Relaxed structures: P4/nmm ZrSiS(001) on Fm-3m Cu(100)

1 cell of ZrSiS(001) on 2 of Cu(100), with [010] along [001]; the film is strained by +0.7% and +0.7% in the plane and −0.3% along its normal. The learned potential PET-MAD placed the film on the substrate, for up to three pairs of terminations. DFT then relaxed up to 6 Å on each side of the interface, with the rest of the substrate held and the rest of the film rigid, and the same atoms of each slab alone.

The interface (14 Cu, 4 S, 4 Si and 4 Zr atoms), relaxed in r2SCAN+rVV10:
26
Lattice="2.5239 2.5239 0 -2.5239 2.5239 0 0 0 40.32" pbc="T T F"
Cu 0 2.523 6.813
Cu 0 5.047 6.813
Cu -1.263 3.784 8.531
Cu 1.261 3.784 8.531
Cu 0.001 0.001 10.309
Cu 0.001 2.525 10.309
Cu -1.262 1.262 12.062
Cu 1.262 1.262 12.062
Cu 0 2.531 13.828
Cu 0 5.04 13.828
Cu -1.252 1.261 15.609
Cu 1.251 1.261 15.609
Cu 0 0.013 17.378
Cu 0 2.509 17.378
S -0.004 3.785 19.359
Zr -0.005 1.261 20.309
Si -1.267 2.523 22.448
Si 1.257 2.523 22.448
Zr -0.005 3.785 24.628
S -0.005 1.261 25.504
S -0.006 3.785 27.477
Zr -0.005 1.26 28.353
Si -1.269 2.521 30.509
Si 1.256 2.523 30.509
Zr -0.007 3.785 32.664
S -0.008 1.261 33.605

The strained slab of P4/nmm ZrSiS(001) alone (4 S, 4 Si and 4 Zr atoms), relaxed in r2SCAN+rVV10:
12
Lattice="2.5239 2.5239 0 -2.5239 2.5239 0 0 0 28" pbc="T T F"
S -0.007 3.788 6.88
Zr -0.005 1.265 7.825
Si -1.268 2.525 9.984
Si 1.257 2.524 9.983
Zr -0.005 3.783 12.143
S -0.006 1.259 13.018
S -0.006 3.784 14.992
Zr -0.005 1.258 15.868
Si -1.269 2.519 18.023
Si 1.256 2.522 18.023
Zr -0.007 3.784 20.178
S -0.009 1.26 21.12
